Relaxed structures: amorphous SiO2/HfO2 with an oxide layer of 75% B and 25% Sc

Each slab has the added oxide between SiO2 below and HfO2 above. Learned potentials melted, quenched and relaxed it. DFT then relaxed only its middle, for up to 12 steps.

A slab (B6Hf24O108Sc2Si24), relaxed in r2SCAN:
164
Lattice="10.5 0 0 0 10.5 0 0 0 29" pbc="T T F"
O 1.267 0.123 5.476
O 2.345 2.781 5.648
O 0.49 7.967 5.58
O 6.557 0.323 5.67
O 9.202 10.196 5.717
O 3.813 0.568 5.788
O 9.549 5.747 5.969
Si 0.176 9.542 6.048
Si 2.338 1.19 6.106
O 1.743 5.409 6.133
O 5.148 8.707 6.077
O 7.135 4.186 6.294
Si 5.132 10.328 6.333
O 4.388 4.452 6.361
Si 0.481 6.482 6.366
O 7.004 6.656 6.39
Si 2.765 4.144 6.503
Si 7.849 10.387 6.601
Si 8.097 5.47 6.67
Si 6.256 7.944 7.008
Si 5.749 4.013 7.184
O 7.51 8.94 7.272
O 1.971 1.234 7.689
O 5.652 2.505 7.739
O 0.181 9.492 7.662
O 7.8 0.941 7.863
O 0.517 6.892 7.94
O 5.297 0.058 7.959
O 2.685 3.723 8.073
O 8.501 5.274 8.245
O 5.387 7.601 8.339
Si 6.307 1.23 8.51
O 5.978 4.854 8.575
Si 0.326 8.301 8.73
Si 2.272 2.344 8.819
Si 7.357 5.137 9.371
O 9.457 8.231 9.607
O 1.587 8.672 9.646
O 3.52 1.839 9.73
O 0.996 2.514 9.821
Si 5.397 8.185 9.859
O 4.172 9.245 10.05
O 6.475 1.208 10.12
O 7.522 6.455 10.241
O 6.854 8.826 10.24
O 7.474 3.921 10.415
Si 8.189 7.9 10.57
Si 2.691 9.112 10.711
O 4.974 7.02 10.923
Si 3.332 1.407 11.288
Si 1.07 3.1 11.333
O 0.67 4.699 11.316
O 2.407 0.067 11.368
Si 6.331 1.185 11.743
O 2.697 7.959 11.854
O 4.734 1.228 12.028
O 2.492 2.627 11.958
Si 7.304 3.988 12.021
O 8.662 7.875 12.093
Si 3.986 7.057 12.199
O 7.077 2.454 12.417
O 10.462 2.796 12.528
Si 10.203 4.443 12.641
O 8.622 4.726 12.585
O 6.093 4.846 12.646
O 3.615 5.536 12.636
O 6.941 10.479 12.647
O 4.715 7.719 13.51
Si 4.765 4.847 13.553
O 0.234 5.359 13.827
O 4.41 3.368 14.039
Sc 8.878 7.411 13.954
Si 7.032 10.293 14.265
O 1.841 9.137 14.59
O 8.189 9.194 14.666
B 4.729 7.178 14.764
O 4.924 5.804 14.889
O 5.58 9.961 14.865
B 1.38 7.933 15.039
O 0.045 7.634 15.113
O 7.581 1.021 15.206
B 4.115 2.824 15.25
O 8.259 6.074 15.23
B 1.61 10.294 15.244
O 2.224 6.934 15.473
O 0.395 0.392 15.559
O 2.697 0.557 15.629
O 4.902 1.873 15.798
Hf 0.67 5.524 15.775
O 7.251 3.987 15.895
O 4.585 7.91 15.903
O 3.044 3.328 15.978
O 0.341 3.557 15.969
B 7.656 5.257 16.111
Sc 8.956 10.299 16.408
Hf 1.347 2.042 16.46
Hf 4.487 10.079 16.461
Hf 6.713 2.247 16.705
O 8.549 1.677 17.421
O 2.199 5.399 17.421
O 7.502 5.819 17.407
O 10.191 5.981 17.388
O 2.356 8.981 17.4
O 7.672 8.97 17.4
Hf 3.434 7.279 17.534
O 5.859 0.469 17.665
O 10.117 9.102 17.709
Hf 3.618 3.956 18.004
Hf 8.902 7.423 18.041
O 2.724 1.993 18.111
O 5.598 3.502 18.09
O 4.802 8.739 18.21
O 0.539 1.324 18.321
O 4.627 5.794 18.392
B 1.837 1.226 18.827
Hf 6.466 5.236 19.033
Hf 1.119 8.892 19.038
Hf 6.54 9.455 18.957
Hf 0.882 5.455 19.139
Hf 9.174 2.237 19.226
O 10.343 3.817 19.164
O 2.351 7.28 19.41
O 7.414 7.311 19.486
O 10.277 7.282 19.512
O 2.199 0.171 19.578
O 7.924 0.364 19.629
O 7.765 3.725 19.554
O 2.543 4.127 19.609
O 1.13 2.068 21.216
O 6.376 2.074 21.221
O 1.122 5.572 21.219
O 6.374 5.568 21.206
O 1.123 9.062 21.221
O 6.376 9.063 21.214
O 3.654 2.066 21.415
O 8.903 2.07 21.409
O 3.648 5.567 21.408
O 8.901 5.57 21.418
O 3.651 9.066 21.409
O 8.902 9.071 21.422
Hf 2.539 0.316 21.7
Hf 7.79 0.32 21.705
Hf 2.538 3.817 21.699
Hf 7.787 3.82 21.699
Hf 2.533 7.317 21.703
Hf 7.789 7.319 21.7
Hf 5.122 2.067 22.804
Hf 10.374 2.07 22.798
Hf 5.124 5.567 22.791
Hf 10.372 5.569 22.807
Hf 5.122 9.064 22.797
Hf 10.374 9.068 22.808
O 1.167 0.319 23.171
O 3.976 0.315 23.227
O 6.416 0.317 23.172
O 9.227 0.326 23.233
O 1.167 3.82 23.171
O 3.976 3.818 23.225
O 6.416 3.824 23.172
O 9.225 3.818 23.228
O 1.166 7.319 23.181
O 3.975 7.317 23.224
O 6.415 7.314 23.167
O 9.224 7.32 23.233

A slab (B6Hf24O108Sc2Si24), relaxed in r2SCAN:
164
Lattice="10.5 0 0 0 10.5 0 0 0 29" pbc="T T F"
O 7.506 3.908 5.287
O 5.923 6.235 5.477
O 10.264 2.8 5.564
Si 6.281 4.722 6.048
Si 8.931 3.667 6.073
O 4.933 3.802 6.12
O 3.517 6.931 6.106
O 5.306 8.948 6.119
O 1.143 0.468 6.195
O 2.437 2.69 6.201
Si 5.055 7.336 6.342
O 4.754 1.205 6.412
O 9.44 5.187 6.383
Si 0.943 2.064 6.48
O 1.452 8.335 6.601
Si 3.985 2.627 6.749
O 1.377 5.684 6.926
Si 2.263 7.018 7.109
Si 4.836 10.209 7.077
Si 1.723 9.815 7.179
O 8.547 2.899 7.456
O 6.855 5.044 7.537
O 3.308 9.922 7.505
Si 10.419 5.594 7.604
O 5.298 7.05 7.93
O 0.447 2.175 8.049
O 3.798 2.827 8.354
O 10.167 6.987 8.381
O 5.816 10.239 8.383
Si 6.586 6.3 8.522
Si 9.658 3 8.634
O 7.691 7.498 8.587
O 1.031 9.946 8.601
O 2.628 7.058 8.689
O 10.247 4.505 8.787
Si 9.073 7.56 9.429
O 5.727 2.052 9.713
Si 6.146 0.495 9.754
O 9.396 9.095 9.787
Si 4.215 2.603 9.905
Si 0.409 9.615 10.017
O 9.336 2.402 10.085
O 6.197 5.964 10.076
Si 2.396 7.355 10.253
O 7.562 0.391 10.505
O 3.988 4.063 10.509
O 1.182 8.337 10.652
O 5.185 10.199 10.73
O 9.061 6.67 10.765
O 3.716 8.081 10.779
O 0.536 0.459 10.879
O 3.478 1.622 11.003
O 2.256 5.972 11.072
Si 10.142 1.727 11.34
Si 5.989 6.326 11.649
Si 4.63 9.05 11.635
Si 3.348 4.945 11.684
O 0.5 2.891 12.033
O 5.86 7.983 12.011
Si 7.592 0.803 12.097
O 6.798 2.199 12.299
O 4.639 5.714 12.276
O 9.137 1.101 12.438
Si 8.815 6.469 12.365
O 7.291 5.822 12.451
Si 3.636 1.117 12.579
O 3.845 9.97 12.743
O 2.629 4.135 12.871
O 9.949 5.608 13.078
O 8.64 7.88 13.136
O 6.911 10.242 13.088
O 2.25 1.516 13.316
Si 1.547 2.978 13.264
O 4.758 1.955 13.399
B 6.07 2.331 13.46
Hf 7.007 8.495 14.002
O 6.675 2.837 14.573
O 5.515 7.25 14.564
O 0.918 3.466 14.677
Sc 0.435 5.771 14.736
B 7.768 2.386 15.295
O 2.429 6.147 15.493
O 8.869 3.171 15.575
O 10.201 7.366 15.6
O 7.768 1.114 15.754
O 7.339 8.987 15.837
O 3.421 1.734 15.883
Hf 4.381 6.904 16.037
O 1.125 0.947 16.195
B 2.431 1.029 16.537
Hf 0.052 2.882 16.526
O 4.234 3.934 16.467
B 3.338 2.929 16.551
O 4.081 8.683 16.63
B 1.992 5.619 16.708
O 0.759 5.016 16.758
B 9.656 7.738 16.767
O 9.584 9.07 17.21
Hf 7.815 10.285 17.178
O 2.27 2.963 17.482
O 5.627 6.316 17.577
O 9.663 1.163 17.701
O 9.184 6.802 17.657
O 2.77 0.402 17.768
O 5.96 0.719 17.785
O 2.859 5.86 17.762
Sc 0.708 10.071 17.905
Hf 4.601 9.749 18.233
O 9.498 3.695 18.303
Hf 4.873 4.504 18.298
O 6.605 8.904 18.548
O 6.534 3.534 18.588
O 1.592 8.432 18.551
Hf 9.562 5.553 19.037
Hf 6.022 1.851 19.45
Hf 2.482 1.967 19.44
Hf 2.541 7.047 19.437
Hf 6.121 7.196 19.403
Hf 9.729 2.023 19.512
O 4.181 3.025 19.468
O 4.288 8.231 19.498
O 0.773 0.53 19.772
O 0.938 3.048 19.833
O 4.322 0.537 19.904
O 7.869 1.012 19.853
O 4.456 5.771 19.895
O 0.843 5.928 19.882
O 7.754 5.92 19.881
O 2.58 1.808 21.567
O 6.081 1.812 21.567
O 9.581 1.807 21.568
O 2.579 7.056 21.551
O 6.077 7.06 21.55
O 9.583 7.056 21.554
O 9.584 4.526 21.75
O 2.58 4.526 21.752
O 6.082 4.531 21.754
O 2.579 9.781 21.758
O 6.081 9.785 21.762
O 9.579 9.781 21.758
Hf 0.83 0.395 22.05
Hf 4.33 0.395 22.049
Hf 0.832 5.643 22.033
Hf 4.33 5.642 22.032
Hf 7.834 5.643 22.03
Hf 7.831 0.396 22.051
Hf 2.581 3.058 23.149
Hf 6.082 3.061 23.149
Hf 9.583 3.061 23.148
Hf 2.579 8.302 23.14
Hf 6.08 8.303 23.14
Hf 9.58 8.304 23.141
O 0.834 1.761 23.526
O 4.332 1.761 23.525
O 7.832 1.763 23.526
O 0.833 7.007 23.51
O 4.329 7.006 23.508
O 7.829 7.008 23.504
O 0.831 4.205 23.567
O 4.33 4.204 23.565
O 7.834 4.205 23.564
O 0.828 9.448 23.571
O 4.328 9.447 23.569
O 7.831 9.449 23.573

A slab (B6Hf24O108Sc2Si24), relaxed in r2SCAN:
164
Lattice="10.5 0 0 0 10.5 0 0 0 29" pbc="T T F"
O 0.204 5.249 5.378
O 2.096 7.242 5.511
O 9.776 2.42 5.632
O 10 7.893 5.733
O 7.37 8.236 5.716
O 7.091 1.838 5.778
O 4.869 7.239 5.847
O 8.949 10.359 5.842
Si 0.604 6.722 5.998
Si 10.411 3.842 6.214
Si 8.625 1.405 6.264
Si 8.78 8.806 6.314
O 4.255 3.054 6.383
Si 3.409 7.758 6.355
O 3.461 9.398 6.38
Si 6.324 7.329 6.568
Si 5.748 2.313 6.665
O 1.421 3.504 6.797
O 7.015 5.874 6.758
O 9.135 4.276 7.127
O 5.224 0.851 7.187
Si 2.862 2.906 7.304
Si 3.783 0.12 7.411
O 2.651 1.291 7.374
O 6.499 3.457 7.537
Si 7.624 4.631 7.582
O 0.657 6.54 7.615
O 3.221 7.095 7.834
O 8.755 1.414 7.907
O 6.136 8.044 8.032
O 8.639 8.682 7.963
Si 1.826 6.92 8.657
O 3.176 3.6 8.762
Si 7.291 8.768 8.922
O 3.758 9.966 8.872
O 7.843 4.937 9.145
O 7.026 10.352 9.17
Si 8.198 1.003 9.379
O 1.664 8.303 9.459
O 2.04 5.749 9.735
O 7.336 2.302 9.9
Si 2.158 4.159 9.918
O 0.626 3.527 10.026
Si 2.817 9.322 10.022
O 9.496 0.489 10.301
Si 7.519 3.865 10.344
O 6.901 8.184 10.377
O 1.817 10.456 10.67
O 3.982 8.518 10.863
O 6.326 4.639 11.158
Si 0.323 0.288 11.308
Si 5.576 8.491 11.346
O 8.698 3.631 11.415
O 2.451 3.713 11.489
Si 0.844 3.272 11.669
O 0.542 1.731 12.053
O 5.735 9.868 12.138
O 5.767 7.153 12.25
Si 6.52 5.734 12.367
O 0.071 9.598 12.381
O 8.136 5.767 12.727
O 0.12 4.285 12.754
Si 8.987 4.358 12.828
B 0.15 8.818 13.518
O 5.75 5.12 13.624
O 1.088 7.786 13.629
Sc 6 0.463 13.677
O 7.886 0.311 13.857
O 3.201 6.027 13.944
O 8.422 3.558 14.105
O 4.091 1.83 14.201
O 6.218 2.597 14.254
O 9.774 9.004 14.541
B 4.902 2.873 14.609
Si 2.182 7.118 14.633
O 2.563 0.157 14.736
Si 4.556 5.441 14.65
B 3.518 9.706 14.84
B 7.437 3.059 14.898
B 2.946 1.482 14.96
O 3.212 8.384 14.972
O 4.863 9.928 15.061
Si 8.762 10.192 15.053
O 4.403 3.93 15.269
O 9.761 0.867 15.626
O 2.389 2.273 15.847
O 5.067 6.418 15.807
O 1.786 6.505 16.049
O 7.508 2.893 16.201
O 7.709 9.632 16.163
Sc 5.042 8.24 16.313
B 9.735 1.558 16.791
O 10.44 2.649 17.16
O 8.837 1.065 17.801
Hf 1.962 2.495 17.796
O 3.595 8.246 17.768
O 6.198 8.037 17.945
O 3.453 0.822 17.954
O 8.786 4.667 18.019
Hf 2.095 6.435 18.047
O 0.971 0.69 18.093
O 6.326 1.034 18.113
O 1.42 4.539 18.103
O 6.252 4.586 18.122
O 8.685 7.927 18.094
O 0.993 8.139 18.111
Hf 7.504 2.898 18.227
Hf 7.584 9.78 18.207
Hf 7.634 6.244 18.518
Hf 2.287 9.74 18.533
O 3.712 2.997 19.071
O 3.77 6.168 19.214
Hf 4.847 1.073 19.44
Hf 10.254 4.46 19.45
Hf 4.89 8.048 19.544
Hf 10.112 1.085 19.576
Hf 4.897 4.495 19.57
Hf 10.084 8.025 19.581
O 8.926 2.781 19.723
O 8.979 9.852 19.687
O 0.99 2.695 19.932
O 0.99 6.306 19.904
O 3.73 9.726 19.929
O 6.244 9.69 19.919
O 6.162 2.772 19.994
O 8.995 6.224 19.955
O 6.224 6.361 20.034
O 0.977 9.738 20.103
O 5.076 1.012 21.659
O 10.327 1.013 21.657
O 5.076 4.512 21.66
O 10.327 4.511 21.655
O 5.076 8.011 21.656
O 10.326 8.018 21.657
O 2.354 8.017 21.849
O 2.355 1.016 21.852
O 7.605 1.01 21.857
O 2.355 4.515 21.854
O 7.603 4.508 21.854
O 7.604 8.013 21.855
Hf 1.241 2.765 22.14
Hf 6.489 2.759 22.143
Hf 1.24 6.267 22.137
Hf 6.49 6.261 22.142
Hf 1.238 9.766 22.138
Hf 6.49 9.762 22.143
Hf 3.824 1.013 23.243
Hf 9.078 1.011 23.245
Hf 3.826 4.514 23.245
Hf 9.077 4.51 23.241
Hf 3.824 8.015 23.24
Hf 9.077 8.014 23.243
O 5.121 2.762 23.617
O 10.372 2.765 23.613
O 5.123 6.266 23.616
O 10.373 6.266 23.61
O 5.115 9.762 23.611
O 10.368 9.766 23.613
O 2.679 2.766 23.669
O 7.93 2.762 23.67
O 2.68 6.267 23.664
O 7.932 6.261 23.665
O 2.674 9.766 23.668
O 7.925 9.762 23.676

A slab (B6Hf24O108Sc2Si24), relaxed in r2SCAN:
164
Lattice="10.5 0 0 0 10.5 0 0 0 29" pbc="T T F"
O 7.592 0.254 5.474
O 5.003 0.852 5.464
O 8.409 8.034 5.479
O 10.147 10.115 5.7
O 2.281 0.068 5.75
O 4.732 4.597 5.914
O 7.334 5.437 5.851
O 6.743 2.852 6.019
Si 8.635 9.6 6.001
Si 6.46 1.243 6.134
O 3.147 2.494 6.217
O 2.041 4.934 6.187
Si 3.574 0.929 6.262
O 9.927 5.965 6.284
Si 8.407 6.592 6.309
Si 6.264 4.363 6.469
Si 3.355 4.049 6.602
Si 0.918 10.482 6.648
Si 0.693 5.272 7.055
O 0.814 1.424 7.371
O 8.428 9.501 7.61
O 3.861 0.274 7.738
O 6.341 0.931 7.726
O 0.218 3.897 7.72
O 7.872 6.981 7.801
O 5.873 8.886 7.917
O 0.94 9.397 7.852
O 6.105 4.55 8.101
O 3.555 4.084 8.228
O 1.153 6.205 8.283
Si 7.405 8.448 8.306
Si 5.293 10.36 8.379
Si 0.314 2.493 8.461
O 9.287 2.164 8.854
O 9.751 7.872 9.035
Si 4.897 4.13 9.141
Si 0.213 9.164 9.273
Si 0.43 6.872 9.553
O 1.351 2.303 9.7
O 7.425 8.609 9.907
O 5.249 0.12 9.951
O 5.324 2.766 9.968
O 9.938 10.38 9.99
Si 9.101 1.286 10.209
O 1.265 8.196 10.151
O 4.642 5.234 10.329
O 7.546 1.281 10.496
Si 5.943 1.421 10.648
O 10.285 5.835 10.586
Si 1.067 2.115 11.281
O 9.947 2.01 11.409
O 5.746 7.351 11.43
Si 7.139 8.184 11.433
Si 4.709 6.137 11.681
O 1.642 3.477 11.933
O 1.773 0.849 12.034
O 8.465 7.372 11.962
Si 9.657 6.243 12.055
O 5.643 1.141 12.221
O 3.223 6.667 12.151
O 6.858 9.539 12.29
O 9.088 4.913 12.727
B 5.837 10.361 12.722
O 0.511 6.758 12.822
O 5.396 5.313 12.907
O 2.03 8.863 13.033
Si 2.028 7.243 13.117
B 1.856 3.671 13.252
Si 1.564 10.368 13.336
O 3.078 4.134 13.626
O 4.958 9.9 13.65
O 0.021 0.026 13.783
O 8.744 1.685 13.849
Sc 9.307 3.576 14.065
O 0.887 3.313 14.162
B 5.674 5.384 14.226
B 9.739 0.99 14.413
O 2.579 0.364 14.568
O 2.363 6.682 14.644
O 6.861 5.835 14.696
B 3.467 4.48 14.888
Si 4.07 10.12 14.976
O 4.749 4.937 15.159
O 10.145 1.406 15.688
O 9.073 4.804 15.688
O 3.988 8.671 15.694
Si 8.009 6.067 15.811
B 1.817 7.135 15.836
O 8.561 7.554 15.83
Sc 1.49 2.41 15.925
O 0.818 8.013 15.854
O 4.722 0.677 15.991
O 2.769 4.176 15.997
O 2.378 6.701 17.096
Hf 9.868 8.324 17.197
O 0.279 3.007 17.438
O 7.584 5.743 17.38
O 0.424 10.12 17.414
O 2.716 2.378 17.526
O 8.385 9.906 17.502
O 8.199 2.772 17.631
O 5.324 2.879 17.573
Hf 3.982 8.036 17.604
Hf 4.186 4.487 17.699
O 5.016 6.27 17.655
O 10.257 6.338 17.722
Hf 9.521 1.119 17.782
O 3.146 9.886 17.822
Hf 4.25 1.099 17.867
Hf 9.382 4.526 17.913
O 5.718 8.415 18.619
O 5.834 0.87 19.051
Hf 6.796 2.819 19.066
Hf 1.533 2.86 19.145
Hf 6.629 6.347 19.053
Hf 1.344 6.417 19.059
O 0.417 8.238 19.108
Hf 7.157 9.743 19.099
Hf 1.583 9.936 19.081
O 0.393 1.182 19.325
O 2.905 4.6 19.265
O 5.642 4.559 19.331
O 0.377 4.573 19.393
O 8.274 1.056 19.55
O 2.937 7.888 19.46
O 8.083 7.939 19.521
O 2.972 1.145 19.626
O 8.154 4.589 19.553
O 1.784 2.809 21.185
O 7.033 2.812 21.196
O 1.782 6.313 21.189
O 7.029 6.315 21.202
O 1.78 9.804 21.185
O 7.027 9.808 21.198
O 4.313 2.808 21.386
O 9.56 2.81 21.39
O 4.312 6.308 21.383
O 9.558 6.31 21.39
O 4.309 9.806 21.391
O 9.556 9.806 21.394
Hf 3.2 1.057 21.668
Hf 8.448 1.058 21.68
Hf 3.198 4.558 21.668
Hf 8.446 4.559 21.683
Hf 3.195 8.056 21.671
Hf 8.442 8.058 21.684
Hf 0.538 2.806 22.773
Hf 5.783 2.807 22.78
Hf 0.532 6.307 22.776
Hf 5.777 6.307 22.783
Hf 0.536 9.804 22.775
Hf 5.781 9.806 22.783
O 1.831 1.054 23.139
O 1.831 4.553 23.142
O 1.831 8.06 23.149
O 4.636 1.059 23.202
O 7.078 1.06 23.151
O 9.891 1.058 23.202
O 4.634 4.56 23.2
O 7.077 4.555 23.157
O 9.89 4.56 23.204
O 4.634 8.054 23.202
O 7.077 8.062 23.163
O 9.889 8.055 23.207

A slab (B6Hf24O108Sc2Si24), relaxed in r2SCAN:
164
Lattice="10.5 0 0 0 10.5 0 0 0 29" pbc="T T F"
O 1.678 7.81 5.403
O 2.26 10.498 5.636
O 1.025 2.388 5.846
O 1.518 5.007 5.901
O 9.948 6.637 5.868
O 4.038 8.484 6.055
O 7.526 5.428 6.174
Si 1.042 6.544 6.185
Si 2.509 8.99 6.161
Si 2.102 1.363 6.511
O 3.497 2.172 6.501
O 5.216 6.1 6.536
O 5.747 3.474 6.576
Si 0.705 3.779 6.621
O 9.637 4.157 6.594
O 5.687 0.768 6.661
Si 9.001 5.64 6.723
Si 6.244 4.941 7.022
Si 4.978 2.168 7.115
Si 4.938 7.596 7.064
O 6.199 8.6 7.336
O 2.074 9.091 7.714
O 1.365 6.654 7.784
Si 6.011 10.142 7.802
O 1.629 1.094 8.06
O 0.963 3.523 8.223
O 8.922 6.267 8.214
O 4.189 7.248 8.432
O 7.383 0.137 8.47
O 9.574 1.588 8.519
O 6.573 4.87 8.629
Si 1.471 7.997 8.709
O 4.911 2.234 8.759
O 4.709 10.22 8.828
Si 0.591 2.062 8.863
O 10.448 8.305 9.136
Si 8.236 1.189 9.338
O 3.281 4.949 9.316
Si 9.266 7.247 9.466
O 7.461 2.557 9.667
Si 3.508 6.544 9.696
Si 4.6 1.003 9.817
Si 6.753 3.972 9.979
O 2.296 7.566 10.024
O 8.129 8.275 10.036
O 3.135 1.194 10.414
O 0.813 2.167 10.469
O 8.637 0.362 10.656
O 5.338 3.743 10.746
O 9.671 6.318 10.725
Si 3.933 4.501 10.765
O 7.641 4.753 11.044
O 5.553 0.827 11.13
O 4.185 6.108 11.149
Si 8.477 9.367 11.213
Si 2.193 2.123 11.314
O 2.868 3.586 11.577
Si 8.699 5.682 11.857
O 9.87 8.951 11.979
O 4.479 9.482 12.188
B 5.26 0.111 12.284
O 7.282 9.285 12.299
O 1.999 1.397 12.739
O 7.817 6.775 12.671
O 9.488 4.739 12.853
B 4.392 8.402 13.037
O 9.157 1.388 13.203
B 10.223 8.85 13.276
O 3.16 7.927 13.401
Si 7.098 8.046 13.367
O 5.539 0.581 13.538
Sc 8.51 3.209 13.611
O 5.505 7.802 13.552
O 6.548 3.036 13.901
O 0.157 7.718 13.921
B 9.989 0.79 14.017
O 10.084 9.89 14.191
Si 1.96 1.454 14.341
Si 6.135 1.664 14.581
O 0.427 1.471 14.796
Hf 2.053 7.256 14.819
O 7.795 8.441 14.754
O 2.817 2.736 14.874
O 2.66 0.163 15.05
O 9.365 3.609 15.332
O 7.359 1.109 15.492
O 4.899 1.842 15.742
Sc 9.431 8.274 15.717
O 0.71 5.797 15.757
B 3.654 2.435 15.905
Si 9.738 5.007 15.903
O 8.582 6.154 15.925
O 1.557 8.793 16.019
B 2.389 9.882 16.14
O 3.463 6.883 16.151
O 3.294 2.496 17.218
O 9.236 9.758 17.188
O 3.032 10.151 17.34
Hf 7.858 0.745 17.363
O 6.339 7.402 17.543
O 9.861 4.746 17.591
O 6.173 4.934 17.569
O 6.108 10.118 17.573
O 2.78 5.056 17.746
Hf 4.558 6.273 17.706
O 9.807 7.357 17.757
Hf 1.047 6.066 17.905
Hf 7.922 6.21 17.938
Hf 4.679 1.068 17.981
O 6.402 2.109 18.046
O 8.955 2.072 18.315
O 1.569 7.606 18.921
O 4.33 7.802 19.003
O 1.152 2.468 19.131
Hf 2.761 3.566 19.119
Hf 6.224 8.788 19.073
Hf 9.634 8.981 19.058
Hf 9.948 3.409 19.192
Hf 6.116 3.723 19.163
Hf 2.683 9.146 19.163
O 7.969 7.648 19.407
O 4.409 2.444 19.48
O 7.965 4.759 19.524
O 7.968 10.194 19.502
O 0.955 5.001 19.618
O 4.534 5.029 19.581
O 0.885 10.054 19.581
O 4.478 10.279 19.595
O 2.722 9.048 21.242
O 6.219 9.05 21.243
O 9.722 9.053 21.241
O 2.72 3.797 21.253
O 6.223 3.798 21.255
O 9.723 3.799 21.256
O 2.721 1.074 21.437
O 6.221 1.074 21.44
O 9.721 1.079 21.438
O 2.722 6.322 21.448
O 6.223 6.322 21.446
O 9.722 6.324 21.436
Hf 0.971 5.207 21.737
Hf 4.472 5.208 21.738
Hf 7.972 5.207 21.738
Hf 0.971 10.459 21.724
Hf 4.47 10.458 21.722
Hf 7.971 10.461 21.723
Hf 2.722 2.54 22.832
Hf 6.221 2.54 22.835
Hf 9.722 2.54 22.836
Hf 2.722 7.796 22.829
Hf 6.223 7.797 22.829
Hf 9.722 7.795 22.823
O 0.973 3.833 23.209
O 4.47 3.833 23.207
O 7.97 3.833 23.211
O 0.97 9.086 23.195
O 4.47 9.087 23.196
O 7.968 9.086 23.192
O 0.971 1.391 23.255
O 4.47 1.391 23.253
O 7.971 1.391 23.257
O 0.967 6.646 23.259
O 4.472 6.646 23.261
O 7.975 6.647 23.258

A slab (B6Hf24O108Sc2Si24), relaxed in r2SCAN:
164
Lattice="10.5 0 0 0 10.5 0 0 0 29" pbc="T T F"
O 5.72 2.302 5.437
O 0.426 2.668 5.372
O 3.056 2.138 5.495
O 8.345 2.953 5.525
O 6.562 4.777 6.003
Si 6.883 3.196 6.133
Si 9.728 3.36 6.233
Si 4.426 1.811 6.285
Si 1.737 2.535 6.328
O 4.343 6.039 6.327
O 10.031 4.957 6.358
O 3.531 8.483 6.406
O 1.696 6.511 6.506
O 4.562 0.267 6.662
Si 3.181 6.99 6.907
O 1.871 3.975 7.097
Si 5.746 5.693 7.052
Si 0.891 5.282 7.198
O 1.403 1.349 7.404
O 6.633 6.939 7.54
Si 4.098 9.515 7.528
O 4.299 2.592 7.708
O 6.863 2.815 7.727
O 9.836 2.84 7.787
O 9.449 0.381 8.262
Si 0.095 1.511 8.36
O 5.412 4.876 8.413
O 5.341 8.984 8.417
Si 5.512 3.273 8.527
O 3.284 7.019 8.542
O 7.892 8.933 8.589
O 0.522 5.616 8.736
Si 6.588 8.017 8.744
O 2.936 9.624 8.68
Si 2.804 8.221 9.537
Si 8.655 10.129 9.478
O 0.655 1.512 9.887
O 5.377 2.828 10.023
O 1.338 7.754 10.038
Si 0.873 6.195 10.181
O 6.312 7.291 10.185
O 7.467 0.46 10.307
O 9.899 9.851 10.557
O 3.75 8.4 10.83
O 2.049 5.311 10.86
O 9.974 6.139 10.967
Si 0.619 0.376 11.07
O 4.985 0.197 11.352
O 2.176 10.352 11.395
Si 5.387 3.462 11.494
O 6.103 4.926 11.533
Si 6.513 0.751 11.634
Si 6.339 6.536 11.616
Si 3.686 9.764 11.715
O 3.872 3.662 12.022
O 6.299 2.305 12.194
Si 2.404 4.44 12.191
O 7.79 6.891 12.216
O 1.175 3.412 12.381
Si 9.196 6.12 12.359
O 0.137 1.018 12.457
O 8.86 4.62 12.815
O 5.264 6.973 12.799
O 7.288 0.049 12.854
O 3.983 9.281 13.249
Si 0.49 2.313 13.382
O 2.646 5.434 13.419
O 10.104 6.872 13.458
B 8.792 3.831 13.921
Si 4.985 8.204 13.924
O 9.511 2.702 14.001
Si 7.545 9.886 14.306
Sc 4.323 5.415 14.369
O 6.42 8.72 14.395
O 9.013 9.337 14.544
O 1.503 2.035 14.559
B 0.162 6.322 14.566
O 7.771 4.113 14.871
O 0.241 4.998 14.858
O 4.376 3.489 15.138
O 4.38 7.388 15.166
O 7.093 0.454 15.485
O 0.709 7.141 15.533
O 1.834 10.008 15.497
B 7.485 5.329 15.588
Hf 0.154 9.169 15.713
O 6.13 5.487 15.767
Sc 6.149 3.171 16.247
O 3.413 5.388 16.227
O 8.434 6.026 16.214
B 3.642 3.876 16.349
O 10.147 0.639 16.363
Hf 1.682 1.299 16.407
Hf 1.288 5.256 16.552
O 2.29 3.414 16.657
B 7.154 0.438 16.861
Hf 4.824 6.806 17.264
O 4.561 3.598 17.428
O 6.698 1.562 17.462
O 3.27 0.816 17.572
O 7.75 9.944 17.635
O 0.103 9.034 17.725
O 7.234 3.967 17.825
O 10.334 4.579 17.785
O 4.224 8.541 17.827
O 1.632 6.716 17.982
Hf 8.443 5.568 18.221
Hf 9.699 0.369 18.3
O 6.652 6.962 18.275
O 0.781 1.655 18.405
O 3.754 5.871 18.767
B 2.518 6.405 19.04
Hf 3.855 10.133 18.979
O 9.143 7.174 19.207
O 8.854 1.911 19.296
Hf 7.387 8.582 19.319
Hf 6.934 2.679 19.409
Hf 0.097 3.274 19.384
Hf 3.939 3.473 19.37
O 5.052 1.785 19.5
Hf 0.552 8.044 19.458
O 1.975 3.974 19.775
O 2.023 9.614 19.77
O 5.738 9.608 19.81
O 5.651 4.281 19.915
O 8.915 4.414 19.887
O 9.135 9.618 19.863
O 1.984 6.786 20.205
O 0.282 3.124 21.513
O 3.784 3.124 21.51
O 7.292 3.122 21.513
O 0.281 8.375 21.502
O 3.783 8.376 21.503
O 7.287 8.371 21.505
O 0.281 0.402 21.697
O 3.786 0.402 21.699
O 7.285 0.399 21.694
O 0.28 5.649 21.705
O 3.781 5.648 21.706
O 7.284 5.648 21.706
Hf 2.029 4.535 21.996
Hf 5.532 4.536 21.997
Hf 9.032 4.531 22
Hf 2.031 9.788 21.983
Hf 5.534 9.785 21.987
Hf 9.033 9.781 21.983
Hf 0.281 1.867 23.093
Hf 3.784 1.871 23.092
Hf 7.285 1.864 23.092
Hf 0.28 7.123 23.089
Hf 3.78 7.124 23.089
Hf 7.283 7.121 23.092
O 2.032 0.72 23.512
O 5.537 0.72 23.515
O 9.031 0.715 23.513
O 2.034 3.161 23.467
O 5.532 3.162 23.467
O 9.033 3.159 23.475
O 2.029 5.974 23.52
O 5.532 5.976 23.519
O 9.03 5.972 23.522
O 2.029 8.415 23.455
O 5.528 8.416 23.461
O 9.032 8.414 23.461
